Relaxed surfaces of PdAsSe (P213)

Miller indices refer to the conventional cell with roughly a = 6.1 Å. A slab's termination, or an adsorbate's site, needn't be the most stable one. Unless it was free, the lattice is the bulk crystal's, which may come from another functional.

A (100) slab with C added as an adsorbate (As8CPd8Se8), relaxed in RPBE with the first 12 atoms held:
25
Lattice="6.2364 0 0 0 6.2364 0 0 0 25.0721" pbc="T T F"
Se 0.74 2.275 5.867
As 3.742 3.861 5.923
Pd 4.542 1.633 6.732
Pd 1.509 4.626 6.686
As 2.188 0.847 7.219
Se 5.283 5.343 7.154
As 5.506 2.284 9.021
Se 2.395 3.93 9.056
Pd 1.622 1.513 9.692
Pd 4.839 4.614 9.802
Se 4.094 0.848 10.444
As 0.959 5.378 10.428
Se 1.024 2.254 12.187
As 4.081 3.967 12.153
Pd 1.749 4.748 12.792
Pd 4.751 1.603 12.912
Se 5.532 5.406 13.488
As 2.453 0.795 13.579
As 5.365 2.434 15.308
Se 2.426 3.973 15.562
Pd 1.393 1.596 15.768
Pd 4.89 4.77 15.995
C 0.24 0.115 16.604
Se 4.776 0.807 17.22
As 0.814 4.674 17.347

A (100) slab with C added as an adsorbate (As8CPd8Se8), relaxed in RPBE with the first 12 atoms held:
25
Lattice="6.2364 0 0 0 6.2364 0 0 0 25.0721" pbc="T T F"
Se 0.74 2.275 5.867
As 3.742 3.861 5.923
Pd 4.542 1.633 6.732
Pd 1.509 4.626 6.686
As 2.188 0.847 7.219
Se 5.283 5.343 7.154
As 5.506 2.284 9.021
Se 2.395 3.93 9.056
Pd 1.622 1.513 9.692
Pd 4.839 4.614 9.802
Se 4.094 0.848 10.444
As 0.959 5.378 10.428
As 4.08 3.925 12.143
Se 1.006 2.256 12.157
Pd 1.711 4.739 12.763
Pd 4.771 1.556 12.95
As 2.449 0.815 13.541
Se 5.49 5.349 13.556
Se 2.15 4.047 15.276
As 5.402 2.219 15.459
Pd 1.585 1.692 15.732
Pd 4.522 4.449 15.925
C 5.839 5.447 16.945
As 1.438 5.778 16.913
Se 4.61 0.575 17.323

A (100) slab with CH3 added as an adsorbate (As8CH3Pd8Se8), relaxed in RPBE with the first 12 atoms held:
28
Lattice="6.2364 0 0 0 6.2364 0 0 0 25.0721" pbc="T T F"
Se 0.74 2.275 5.867
As 3.742 3.861 5.923
Pd 4.542 1.633 6.732
Pd 1.509 4.626 6.686
As 2.188 0.847 7.219
Se 5.283 5.343 7.154
As 5.506 2.284 9.021
Se 2.395 3.93 9.056
Pd 1.622 1.513 9.692
Pd 4.839 4.614 9.802
Se 4.094 0.848 10.444
As 0.959 5.378 10.428
Se 0.944 2.259 12.124
As 4.028 3.951 12.134
Pd 1.682 4.714 12.79
Pd 4.707 1.603 12.895
As 2.36 0.816 13.524
Se 5.431 5.394 13.554
As 5.356 2.263 15.32
Se 2.212 4.009 15.357
Pd 1.483 1.492 15.819
Pd 4.752 4.701 15.998
Se 3.897 0.873 16.682
As 0.791 5.494 16.694
C 4.535 4.142 18.06
H 3.507 3.778 18.158
H 5.253 3.353 18.302
H 4.699 5.027 18.685
